Relaxed structures from a DFT study of interstitial H in amorphous InGaZnO4 of low density (5.53 g/cm³)

They can include metastable forms and reference structures, such as a clean host or a free molecule. Learned potentials proposed many of the starting structures, and made any amorphous part.

A periodic cell (Ga24HIn24O96Zn24, charge -1), relaxed in HSE06:
169
Lattice="12.9385 0 0 0 12.9385 0 0 0 12.9385" pbc="T T T"
Zn 3.401 3.744 0.015
O 9.204 11.664 0.015
O 10.441 4.223 0.084
O 4.865 4.993 0.193
O 1.029 8.067 0.277
Ga 7.456 11.132 0.322
O 3.998 9.859 0.483
Ga 3.083 0.488 0.603
O 9.723 7.184 0.586
O 1.253 -0.001 0.816
O 5.617 2.041 0.82
O 7.504 4.958 0.818
O 2.239 5.223 0.88
Ga 9.421 0.387 0.964
Zn 0.648 1.796 0.96
O 2.718 2.283 1.209
O 5.711 7.56 1.249
O 11.281 0.073 1.395
O 12.818 3.44 1.387
In 12.781 11.427 1.37
Zn 6.157 3.707 1.602
Zn 10.763 8.273 1.618
O 1.661 10.209 1.667
O 4.25 12.565 1.661
O 7.75 12.871 1.812
In 4.226 6.133 1.884
O 7.063 10.285 1.904
In 10.847 3.557 2.025
Ga 0.902 4.798 2.117
In 8.586 6.227 2.097
O 11.847 9.631 2.163
In 1.063 8.209 2.378
In 3.622 10.715 2.39
In 5.864 0.77 2.517
O 9.76 1.857 2.547
O 12.928 6.341 2.538
Ga 6.377 8.728 2.544
O 4.573 4.178 2.812
Ga 3.2 2.94 2.915
O 2.885 7.389 2.864
O 9.216 4.492 3.006
Zn 11.043 0.271 3.324
O 6.873 2.64 3.291
O 10.31 7.202 3.292
Zn 7.776 11.563 3.322
O 7.54 7.518 3.354
O 1.718 3.859 3.52
H 5.224 6.413 3.517
O 4.953 9.426 3.594
O 4.234 1.672 3.732
Ga 8.645 2.866 3.7
O 12.585 11.725 3.705
O 11.805 4.224 3.798
Ga 11.634 6.064 3.889
Ga 12.092 9.979 4.007
O 6.216 12.496 4.245
Zn 4.182 7.641 4.278
O 0.53 8.817 4.272
O 3.416 11.616 4.277
Zn 9.155 8.394 4.426
O 8.136 10.085 4.522
O 9.65 12.457 4.455
O 1.544 1.147 4.636
Ga 3.247 0.437 4.707
In 0.228 2.883 4.725
In 5.598 3.555 4.72
O 11.784 1.308 4.903
Zn 5.066 10.795 5.057
O 10.777 9.717 5.246
Zn 6.971 6.706 5.259
O 9.047 2.596 5.466
O 7.069 4.801 5.474
In 0.208 12.675 5.546
O 12.107 6.475 5.601
Ga 9.283 11.023 5.571
O 3.821 3.764 5.732
O 5.274 7.37 5.843
Zn 0.759 7.654 5.778
O 8.614 7.401 5.999
In 10.048 0.891 6.124
In 6.311 0.277 6.202
O 2.527 6.916 6.211
Zn 2.627 5.055 6.325
O 3.942 0.74 6.419
O 6.176 2.326 6.481
O 12.899 3.874 6.545
O 1.571 11.531 6.654
O 8.315 12.681 6.685
O 5.601 11.319 6.838
O 11.464 11.944 6.821
In 8.142 3.8 6.929
Ga 11.771 5.321 6.968
Ga 4.065 7.511 7.152
O 0.26 8.778 7.266
O 9.173 10.207 7.313
O 3.848 9.314 7.356
In 11.441 9.873 7.359
O 0.617 0.951 7.464
In 4.246 2.7 7.465
Ga 8.812 8.334 7.486
O 10.137 4.784 7.619
In 2.519 0.069 7.802
Zn 12.519 2.553 7.873
In 1.899 9.949 7.892
O 10.877 1.482 7.996
O 2.548 4.261 8.096
O 10.523 8.127 8.227
Zn 8.251 11.622 8.274
O 12.763 5.934 8.419
Ga 4.906 10.512 8.427
O 8.134 2.464 8.608
O 7.472 8.1 8.694
In 12.245 12.715 8.693
O 7.725 5.034 8.833
O 4.46 6.702 8.818
O 3.299 1.563 9.012
O 5.231 3.733 9.036
Zn 0.22 7.711 8.999
O 3.313 11.422 8.972
Ga 1.109 4.842 9.085
O 12.588 10.673 9.13
Zn 6.475 6.504 9.267
O 1.995 8.441 9.306
O 6.542 11.214 9.309
Ga 9.544 5.049 9.37
O 0.231 3.3 9.641
In 9.655 1.546 9.721
Ga 6.882 3.292 9.672
Zn 3.751 4.782 9.694
O 8.612 12.643 9.914
Ga 3.606 7.973 9.989
O 4.985 9.249 9.968
O 0.994 0.034 10.103
Ga 10.414 8.207 10.081
O 2.131 5.743 10.327
In 7.307 9.38 10.257
O 11.086 0.145 10.45
O 10.135 3.538 10.385
O 9.435 9.72 10.439
O 6.294 1.472 10.477
In 1.702 1.962 10.478
O 9.915 6.463 10.506
Ga 6.863 12.637 10.48
O 12.184 8.385 10.62
Zn 4.443 1.762 10.688
Zn 2.594 11.88 10.752
Ga 12.891 10.079 10.89
O 3.222 3.266 11.128
O 6.267 6.888 11.222
Zn 10.037 11.483 11.243
O 7.181 3.976 11.357
O 1.705 10.33 11.441
In 11.936 3.628 11.542
Zn 12.607 0.06 11.706
O 3.269 0.497 11.714
O 3.341 7.772 11.819
O 12.556 5.55 11.864
O 0.127 1.959 11.986
In 1.499 6.383 12.165
O 7.01 9.618 12.212
O 12.106 11.15 12.19
O 6.486 12.35 12.219
Ga 6.445 5.429 12.282
Zn 10.759 6.147 12.318
Zn 8.761 3.558 12.411
In 5.279 8.52 12.414
Zn 6.906 1.308 12.617
O 8.839 1.614 12.572
Ga 2.332 9.354 12.856

A periodic cell (Ga24HIn24O96Zn24, charge +1), relaxed in r2SCAN:
169
Lattice="12.9385 0 0 0 12.9385 0 0 0 12.9385" pbc="T T T"
O 10.498 4.239 0.046
O 9.218 11.654 0.036
O 4.918 4.989 0.056
O 1.153 8.054 0.377
O 4.06 9.972 0.392
Ga 7.423 11.227 0.382
O 9.815 7.225 0.539
Ga 3.125 0.586 0.614
O 7.548 5.073 0.742
O 5.647 2.209 0.757
O 2.245 5.234 0.803
O 1.333 0.023 0.869
Ga 9.454 0.393 0.965
Zn 0.638 1.777 0.992
O 2.766 2.39 1.216
O 5.64 7.568 1.22
O 11.348 0.111 1.391
O 12.859 3.44 1.418
In 12.864 11.437 1.406
In 4.077 6.236 1.526
Zn 6.222 3.875 1.565
Zn 10.891 8.271 1.571
O 1.795 10.208 1.731
O 4.322 12.727 1.682
O 7.759 12.835 1.773
O 6.71 10.383 1.923
In 10.853 3.546 1.985
Ga 0.904 4.858 2.073
In 8.633 6.287 2.053
O 11.983 9.594 2.167
In 3.803 10.84 2.334
In 5.963 0.938 2.452
O 9.752 1.852 2.541
O 0.004 6.394 2.541
In 1.203 8.208 2.48
Ga 6.303 8.713 2.545
Ga 3.271 3.18 2.855
O 4.58 4.57 2.881
O 9.259 4.539 2.959
O 3.016 7.156 3.06
O 6.896 2.814 3.192
Zn 11.088 0.278 3.324
O 10.308 7.233 3.264
O 7.45 7.493 3.327
Zn 7.571 11.572 3.355
O 1.773 4.031 3.524
H 4.105 8.475 3.499
O 4.726 9.248 3.491
O 4.307 1.929 3.694
Ga 8.667 2.935 3.683
O 12.646 11.719 3.696
O 11.79 4.231 3.79
Ga 11.614 6.071 3.87
Ga 12.141 9.971 4.012
O 3.433 11.746 4.211
O 6.285 12.783 4.195
O 0.637 8.866 4.339
Zn 9.148 8.399 4.375
O 8.149 10.087 4.416
O 1.573 1.19 4.474
O 9.736 12.467 4.488
Ga 3.317 0.606 4.566
In 0.242 2.868 4.575
Zn 3.667 6.026 4.573
In 5.641 3.542 4.751
O 11.843 1.298 4.915
O 10.784 9.685 5.2
Zn 6.934 6.722 5.261
O 9.071 2.602 5.433
O 7.16 4.81 5.384
Ga 9.274 11.011 5.506
In 0.346 12.664 5.515
O 12.107 6.479 5.586
O 5.067 6.974 5.572
O 3.815 4.117 5.68
Zn 0.78 7.631 5.789
Zn 3.889 10.741 5.76
O 8.567 7.437 5.957
In 10.058 0.89 6.109
In 6.248 0.266 6.195
O 2.429 6.659 6.173
O 3.912 0.938 6.302
Zn 2.076 4.748 6.428
O 6.175 2.385 6.497
O 0.185 3.91 6.463
O 1.89 11.445 6.53
O 8.274 12.657 6.668
O 11.648 11.887 6.811
In 8.179 3.819 6.894
Ga 11.835 5.31 6.947
Ga 4.01 7.42 6.989
O 5.237 11.503 6.987
O 3.812 9.277 7.183
O 0.285 8.737 7.277
In 11.46 9.835 7.305
O 9.207 10.213 7.266
O 0.766 0.883 7.412
In 4.245 2.834 7.432
Ga 8.83 8.337 7.462
O 10.235 4.721 7.592
In 2.707 0.042 7.771
Zn 12.66 2.507 7.774
O 10.987 1.472 7.949
In 1.816 9.984 8.046
O 2.553 4.125 8.189
O 10.545 8.095 8.199
Zn 8.3 11.617 8.272
O 12.845 5.891 8.395
O 8.196 2.452 8.558
O 7.463 8.134 8.644
Ga 4.912 10.501 8.555
O 4.489 6.713 8.7
In 12.33 12.699 8.683
O 7.794 5.057 8.762
O 3.423 1.535 8.995
O 5.307 3.82 8.994
Zn 0.25 7.668 8.999
O 12.769 10.638 9.116
O 3.273 11.356 9.055
Ga 1.133 4.805 9.185
Zn 6.491 6.498 9.162
Ga 9.602 5.042 9.331
O 2.036 8.368 9.309
O 6.595 11.17 9.326
O 0.233 3.239 9.608
Ga 6.937 3.282 9.619
In 9.716 1.529 9.675
Zn 3.819 4.777 9.707
O 8.659 12.622 9.911
Ga 3.641 7.874 9.978
O 4.977 9.213 9.976
O 1.024 0.021 10.121
Ga 10.473 8.186 10.064
O 2.218 5.759 10.311
In 7.414 9.336 10.289
O 11.13 0.112 10.426
O 6.363 1.493 10.439
In 1.764 1.935 10.45
O 10.15 3.528 10.375
O 9.523 9.72 10.417
O 9.957 6.448 10.482
Ga 6.907 12.629 10.48
O 12.243 8.361 10.63
Zn 4.513 1.74 10.667
Zn 2.601 11.889 10.832
Ga 12.92 10.073 10.916
O 3.281 3.263 11.06
O 6.336 6.956 11.136
O 7.251 3.994 11.297
Zn 10.048 11.488 11.264
In 11.971 3.59 11.515
O 1.736 10.303 11.46
Zn 12.618 0.066 11.716
O 3.295 0.539 11.721
O 12.602 5.543 11.759
O 3.412 7.712 11.84
O 0.185 1.944 12.003
In 1.5 6.443 12.108
Ga 6.524 5.476 12.174
O 7.083 9.669 12.244
O 12.146 11.155 12.214
O 6.477 12.426 12.22
Zn 8.849 3.558 12.298
Zn 10.817 6.151 12.282
In 5.319 8.606 12.348
Zn 6.929 1.412 12.554
O 8.879 1.621 12.555
Zn 3.496 3.694 12.873
Ga 2.372 9.409 12.913

A periodic cell (Ga24HIn24O96Zn24, charge +1), relaxed in HSE06:
169
Lattice="12.9385 0 0 0 12.9385 0 0 0 12.9385" pbc="T T T"
O 10.496 4.227 0.041
O 9.207 11.638 0.025
O 4.906 4.967 0.054
O 1.187 8.029 0.379
O 4.064 9.938 0.411
Ga 7.422 11.199 0.369
O 9.827 7.217 0.549
Ga 3.125 0.566 0.616
O 5.664 2.177 0.794
O 7.52 5.072 0.758
O 2.244 5.224 0.811
O 1.327 0.022 0.882
Ga 9.443 0.357 0.976
Zn 0.673 1.799 0.967
O 2.771 2.374 1.218
O 5.626 7.54 1.209
O 11.307 0.064 1.435
O 12.846 3.436 1.412
In 12.853 11.443 1.405
In 4.091 6.195 1.537
Zn 6.228 3.847 1.583
Zn 10.897 8.27 1.589
O 1.789 10.193 1.723
O 4.321 12.704 1.68
O 7.752 12.818 1.78
O 6.747 10.347 1.909
In 10.846 3.531 1.975
In 8.64 6.27 2.027
Ga 0.899 4.836 2.077
O 11.994 9.601 2.168
In 3.772 10.834 2.334
In 5.957 0.917 2.478
In 1.245 8.18 2.467
Ga 6.3 8.69 2.514
O 9.761 1.858 2.576
O 0.034 6.386 2.554
Ga 3.269 3.161 2.86
O 4.582 4.538 2.875
O 9.261 4.535 2.936
O 3.044 7.138 3.05
O 6.894 2.799 3.227
O 10.323 7.202 3.256
O 7.444 7.463 3.296
Zn 11.07 0.286 3.359
Zn 7.553 11.543 3.36
O 1.76 3.991 3.515
H 4.115 8.471 3.465
O 4.73 9.242 3.453
O 4.291 1.908 3.701
Ga 8.669 2.95 3.691
O 12.658 11.72 3.717
O 11.802 4.224 3.766
Ga 11.636 6.057 3.866
Ga 12.225 9.958 3.999
O 3.424 11.748 4.205
O 6.291 12.765 4.208
Zn 9.121 8.317 4.338
O 0.702 8.845 4.318
O 8.273 10.062 4.324
O 1.55 1.188 4.508
Ga 3.291 0.602 4.58
In 0.221 2.86 4.585
Zn 3.669 6.048 4.595
O 9.733 12.473 4.565
In 5.634 3.543 4.759
O 11.824 1.301 4.947
O 10.897 9.646 5.213
Zn 6.92 6.717 5.268
O 9.081 2.66 5.444
O 7.138 4.813 5.402
Ga 9.448 10.901 5.41
In 0.321 12.671 5.536
O 12.117 6.46 5.581
O 5.061 6.997 5.585
O 3.811 4.12 5.673
Zn 0.775 7.631 5.793
Zn 3.878 10.76 5.764
O 8.535 7.472 5.967
In 9.997 0.927 6.13
In 6.231 0.294 6.196
O 2.432 6.662 6.18
O 3.894 0.942 6.31
Zn 2.074 4.751 6.429
O 6.136 2.405 6.497
O 0.178 3.907 6.461
O 1.882 11.457 6.54
O 11.671 11.863 6.834
O 8.205 12.896 6.792
In 8.162 3.842 6.905
Ga 11.838 5.311 6.955
Ga 4.003 7.435 6.998
O 5.24 11.513 6.974
O 3.802 9.288 7.181
O 9.199 10.271 7.194
O 0.303 8.74 7.285
In 11.497 9.84 7.332
O 0.755 0.876 7.43
In 4.234 2.843 7.435
Ga 8.815 8.402 7.448
O 10.236 4.741 7.601
In 2.693 0.053 7.77
Zn 12.657 2.504 7.775
O 10.987 1.466 7.939
In 1.824 9.992 8.044
O 2.552 4.134 8.186
O 10.52 8.16 8.193
Zn 8.281 11.666 8.215
O 12.859 5.898 8.388
Ga 4.909 10.525 8.539
O 8.203 2.511 8.579
O 4.489 6.733 8.7
O 7.474 8.177 8.651
In 12.33 12.696 8.687
O 7.787 5.084 8.758
O 3.4 1.544 8.986
O 5.292 3.805 9.008
Zn 0.27 7.673 9.013
O 3.271 11.373 9.043
O 12.788 10.646 9.123
Ga 1.132 4.804 9.185
Zn 6.506 6.538 9.177
Ga 9.588 5.037 9.332
O 2.049 8.386 9.305
O 6.595 11.203 9.308
In 9.716 1.532 9.633
O 0.237 3.243 9.607
Ga 6.923 3.291 9.635
Zn 3.81 4.783 9.709
O 4.991 9.236 9.947
O 8.663 12.641 9.901
Ga 3.657 7.905 9.967
O 1.019 0.033 10.126
Ga 10.456 8.202 10.056
O 2.204 5.754 10.319
In 7.397 9.394 10.273
O 11.125 0.12 10.405
In 1.752 1.937 10.446
O 10.161 3.519 10.37
O 9.503 9.73 10.408
O 6.354 1.501 10.453
O 9.97 6.454 10.462
Ga 6.918 12.652 10.465
O 12.225 8.383 10.615
Zn 4.495 1.733 10.65
Zn 2.592 11.89 10.823
Ga 12.922 10.082 10.922
O 3.255 3.253 11.06
O 6.308 6.935 11.149
Zn 10.022 11.508 11.241
O 7.269 4.011 11.296
In 11.97 3.599 11.511
O 1.735 10.303 11.468
Zn 12.607 0.074 11.7
O 3.293 0.531 11.727
O 12.608 5.536 11.774
O 3.417 7.727 11.815
O 0.174 1.955 11.992
In 1.51 6.422 12.116
Ga 6.512 5.462 12.186
O 7.064 9.65 12.228
O 12.159 11.167 12.217
O 6.494 12.399 12.198
Zn 8.86 3.522 12.282
Zn 10.807 6.143 12.268
In 5.318 8.582 12.352
Zn 6.927 1.364 12.587
O 8.87 1.607 12.602
Zn 3.478 3.685 12.869
Ga 2.382 9.397 12.903

A periodic cell (Ga24HIn24O96Zn24, charge +1), relaxed in r2SCAN:
169
Lattice="12.9385 0 0 0 12.9385 0 0 0 12.9385" pbc="T T T"
O 4.829 4.823 0.031
O 10.406 4.221 0.059
O 1.053 8.07 0.276
Ga 7.474 11.272 0.319
Ga 3.075 0.507 0.601
O 9.593 7.22 0.569
O 4.053 9.737 0.619
O 5.561 2.045 0.767
O 7.534 4.871 0.794
O 2.196 5.215 0.803
O 1.259 12.937 0.82
Ga 9.451 0.417 0.883
Zn 0.59 1.764 0.956
O 5.898 7.076 1.023
O 2.704 2.309 1.216
H 7.292 9.159 1.201
O 11.311 0.117 1.347
O 12.78 3.427 1.336
In 12.8 11.406 1.353
Zn 6.103 3.726 1.538
In 4.117 6.109 1.569
Zn 10.718 8.267 1.557
O 1.695 10.199 1.682
O 4.238 12.55 1.653
O 7.715 12.718 1.721
O 7.186 9.925 1.791
In 10.79 3.547 1.99
Ga 0.863 4.782 2.06
In 8.422 6.263 2.097
O 11.857 9.572 2.128
In 5.829 0.807 2.446
In 1.067 8.197 2.368
O 9.675 1.822 2.506
O 12.937 6.341 2.529
In 3.649 10.717 2.45
O 4.585 4.385 2.811
O 3.014 7.387 2.78
Ga 3.219 3.077 2.88
O 9.196 4.535 3.012
O 6.845 2.675 3.204
O 10.289 7.163 3.229
Zn 11.083 0.311 3.271
O 1.71 3.928 3.496
O 7.456 7.502 3.527
Ga 6.743 9.207 3.481
Zn 7.994 12.036 3.51
O 4.23 1.768 3.678
Ga 8.602 2.913 3.683
O 12.559 11.701 3.665
O 11.778 4.184 3.763
Ga 11.61 6.017 3.84
O 4.951 9.487 3.844
Ga 12.071 9.954 3.969
O 6.304 12.68 4.183
Zn 4.022 7.653 4.31
O 0.546 8.824 4.267
O 3.357 11.667 4.298
O 8.054 10.136 4.407
O 9.696 12.371 4.402
Zn 9.377 8.232 4.547
Ga 3.238 0.525 4.65
O 1.516 1.159 4.572
In 0.227 2.878 4.692
In 5.602 3.509 4.708
O 11.76 1.28 4.875
O 10.705 9.663 5.186
O 9.013 2.531 5.428
O 7.124 4.74 5.407
Zn 7.008 6.624 5.351
Zn 4.446 10.606 5.509
In 0.219 12.653 5.507
O 12.031 6.487 5.56
Ga 9.247 10.983 5.597
O 3.801 3.76 5.673
O 5.197 7.176 5.697
Zn 0.704 7.621 5.759
In 10.047 0.863 6.12
O 2.53 6.948 6.064
O 8.613 7.392 6.058
In 6.245 0.262 6.183
Zn 2.632 5.077 6.25
O 3.938 0.762 6.363
O 6.18 2.331 6.49
O 12.89 3.869 6.514
O 1.621 11.504 6.584
O 8.309 12.577 6.601
O 11.445 11.895 6.781
In 8.136 3.739 6.926
Ga 11.746 5.309 6.933
O 5.542 11.352 6.901
Ga 4.052 7.508 7.093
O 3.861 9.361 7.138
O 0.246 8.75 7.242
O 9.147 10.163 7.305
O 0.6 0.931 7.413
In 4.228 2.733 7.45
In 11.432 9.842 7.372
O 10.129 4.753 7.591
Ga 8.811 8.3 7.569
In 2.52 0.064 7.765
Zn 12.486 2.542 7.834
In 1.856 9.963 7.908
O 10.862 1.452 7.991
O 2.558 4.286 8.027
O 10.537 8.097 8.249
Zn 8.22 11.603 8.267
O 12.76 5.937 8.364
Ga 4.907 10.524 8.487
O 8.108 2.434 8.619
O 4.465 6.722 8.745
O 7.391 8.106 8.662
In 12.237 12.699 8.673
O 7.728 5.036 8.776
O 3.302 1.548 8.976
O 5.225 3.783 9.009
Ga 1.102 4.825 9.015
Zn 0.248 7.684 8.985
O 3.278 11.393 8.96
O 12.667 10.646 9.104
Zn 6.461 6.459 9.232
O 2.055 8.388 9.221
Ga 9.543 5.046 9.348
O 6.551 11.189 9.339
O 0.206 3.299 9.593
Ga 6.874 3.334 9.669
Zn 3.734 4.782 9.686
In 9.643 1.546 9.752
O 4.96 9.252 9.918
O 8.602 12.63 9.89
Ga 3.633 7.94 10.001
O 0.986 0 10.078
Ga 10.45 8.182 10.115
O 2.11 5.759 10.268
In 7.273 9.305 10.306
O 11.077 0.099 10.439
In 1.66 1.941 10.428
O 10.134 3.543 10.357
O 9.425 9.68 10.437
O 6.278 1.501 10.462
O 9.89 6.455 10.508
Ga 6.849 12.649 10.465
O 12.239 8.366 10.615
Zn 4.422 1.766 10.657
Zn 2.594 11.888 10.754
Ga 0.004 10.066 10.894
O 3.167 3.263 11.032
O 6.304 6.964 11.153
Zn 10.014 11.458 11.17
O 7.161 4.069 11.328
O 1.776 10.293 11.431
In 11.922 3.632 11.527
Zn 12.589 0.045 11.701
O 3.258 0.51 11.705
O 3.374 7.745 11.835
O 12.481 5.582 11.861
O 0.105 1.938 11.963
In 1.425 6.404 12.091
O 12.148 11.127 12.189
O 6.452 12.417 12.212
Ga 6.425 5.558 12.349
Zn 10.663 6.134 12.346
O 6.99 9.691 12.265
Zn 8.694 3.609 12.409
Zn 6.865 1.424 12.513
O 8.818 1.632 12.509
In 5.331 8.456 12.527
Zn 3.324 3.656 12.861
Ga 2.382 9.342 12.878
O 9.245 11.679 12.903

A periodic cell (Ga24HIn24O96Zn24, charge +1), relaxed in HSE06:
169
Lattice="12.9385 0 0 0 12.9385 0 0 0 12.9385" pbc="T T T"
O 10.404 4.206 0.061
O 4.826 4.796 0.059
O 1.082 8.049 0.284
Ga 7.474 11.261 0.311
Ga 3.071 0.495 0.595
O 9.606 7.201 0.592
O 4.045 9.727 0.626
O 5.577 2.031 0.802
O 7.521 4.88 0.816
O 2.189 5.205 0.805
O 1.255 12.933 0.825
Ga 9.439 0.401 0.891
Zn 0.61 1.774 0.935
O 5.85 7.061 1.035
O 2.708 2.296 1.214
H 7.337 9.148 1.167
O 12.773 3.419 1.344
In 12.797 11.405 1.342
O 11.288 0.09 1.358
Zn 6.1 3.718 1.563
In 4.104 6.077 1.587
Zn 10.719 8.269 1.575
O 4.235 12.546 1.647
O 1.691 10.189 1.679
O 7.708 12.7 1.721
O 7.236 9.897 1.771
In 10.791 3.535 1.989
Ga 0.859 4.766 2.067
In 8.451 6.246 2.107
O 11.842 9.599 2.122
In 1.099 8.185 2.368
In 3.638 10.723 2.436
In 5.817 0.799 2.462
O 9.684 1.826 2.524
O 0.025 6.338 2.536
O 4.576 4.37 2.829
O 3.023 7.365 2.789
Ga 3.22 3.059 2.88
O 9.205 4.522 3.009
O 6.844 2.673 3.237
O 10.31 7.153 3.242
Zn 11.084 0.293 3.278
O 1.704 3.895 3.491
O 7.473 7.484 3.515
Ga 6.771 9.19 3.454
Zn 7.989 12.026 3.51
O 4.215 1.753 3.685
Ga 8.607 2.908 3.691
O 11.797 4.186 3.742
O 12.567 11.7 3.678
Ga 11.64 6.016 3.84
O 4.981 9.494 3.813
Ga 12.08 9.955 3.958
O 0.536 8.806 4.246
O 6.306 12.689 4.184
Zn 4.052 7.68 4.297
O 3.369 11.663 4.284
O 8.054 10.138 4.396
O 9.69 12.371 4.408
O 1.505 1.155 4.599
Zn 9.404 8.213 4.567
Ga 3.224 0.515 4.658
In 0.216 2.872 4.693
In 5.61 3.5 4.731
O 11.758 1.277 4.878
O 10.714 9.667 5.18
O 9.014 2.543 5.441
O 7.112 4.737 5.445
Zn 7.011 6.621 5.352
Zn 4.484 10.611 5.481
In 0.206 12.653 5.513
O 12.046 6.472 5.562
Ga 9.254 10.975 5.584
O 3.828 3.766 5.701
O 5.205 7.194 5.697
Zn 0.709 7.626 5.759
In 10.039 0.867 6.105
O 2.537 6.95 6.079
O 8.595 7.419 6.072
In 6.252 0.265 6.173
Zn 2.653 5.082 6.272
O 3.925 0.758 6.366
O 6.168 2.31 6.496
O 12.865 3.856 6.505
O 1.608 11.515 6.585
O 8.307 12.594 6.588
O 11.448 11.891 6.782
In 8.15 3.752 6.938
Ga 11.751 5.306 6.939
O 5.552 11.366 6.89
Ga 4.058 7.523 7.087
O 3.866 9.375 7.113
O 0.25 8.773 7.231
O 9.145 10.179 7.292
O 0.592 0.919 7.428
In 11.44 9.854 7.368
In 4.237 2.722 7.457
O 10.125 4.774 7.599
Ga 8.808 8.326 7.576
In 2.51 0.069 7.755
Zn 12.49 2.536 7.835
In 1.876 9.962 7.872
O 10.858 1.446 7.967
O 2.548 4.291 8.04
O 10.534 8.135 8.248
Zn 8.216 11.623 8.25
O 12.773 5.947 8.355
Ga 4.905 10.546 8.466
O 8.105 2.461 8.624
O 4.465 6.74 8.739
O 7.421 8.116 8.699
In 12.233 12.694 8.668
O 7.726 5.042 8.792
O 3.272 11.402 8.938
O 3.283 1.55 8.964
O 5.216 3.762 9.024
Ga 1.097 4.834 9.029
Zn 0.252 7.704 8.977
O 12.643 10.656 9.105
O 2.066 8.408 9.195
Zn 6.469 6.482 9.256
O 6.551 11.216 9.33
Ga 9.538 5.048 9.356
O 0.207 3.304 9.59
In 9.652 1.558 9.708
Ga 6.871 3.347 9.684
Zn 3.724 4.781 9.679
O 4.973 9.268 9.871
O 8.601 12.66 9.87
Ga 3.641 7.967 9.984
O 0.978 0.011 10.079
Ga 10.442 8.199 10.11
O 10.15 3.537 10.34
O 2.1 5.763 10.283
In 7.254 9.347 10.303
O 11.07 0.114 10.415
In 1.648 1.945 10.416
O 9.408 9.688 10.439
O 6.27 1.507 10.475
O 9.903 6.464 10.499
Ga 6.859 12.671 10.455
Zn 4.405 1.761 10.637
O 12.23 8.383 10.605
Zn 2.583 11.888 10.738
Ga 12.936 10.079 10.886
O 3.144 3.253 11.029
O 6.269 6.945 11.178
Zn 10.006 11.472 11.158
O 7.167 4.079 11.341
O 1.765 10.296 11.432
In 11.911 3.631 11.524
Zn 12.576 0.056 11.684
O 3.26 0.499 11.704
O 3.379 7.779 11.811
O 12.481 5.565 11.873
O 0.099 1.951 11.952
In 1.415 6.388 12.1
O 12.152 11.14 12.182
O 6.463 12.399 12.194
Zn 10.65 6.119 12.338
O 6.963 9.678 12.261
Ga 6.407 5.545 12.368
Zn 6.851 1.394 12.528
Zn 8.674 3.598 12.452
In 5.322 8.436 12.548
O 8.796 1.634 12.561
Zn 3.314 3.648 12.855
Ga 2.386 9.334 12.863
O 9.233 11.68 12.889
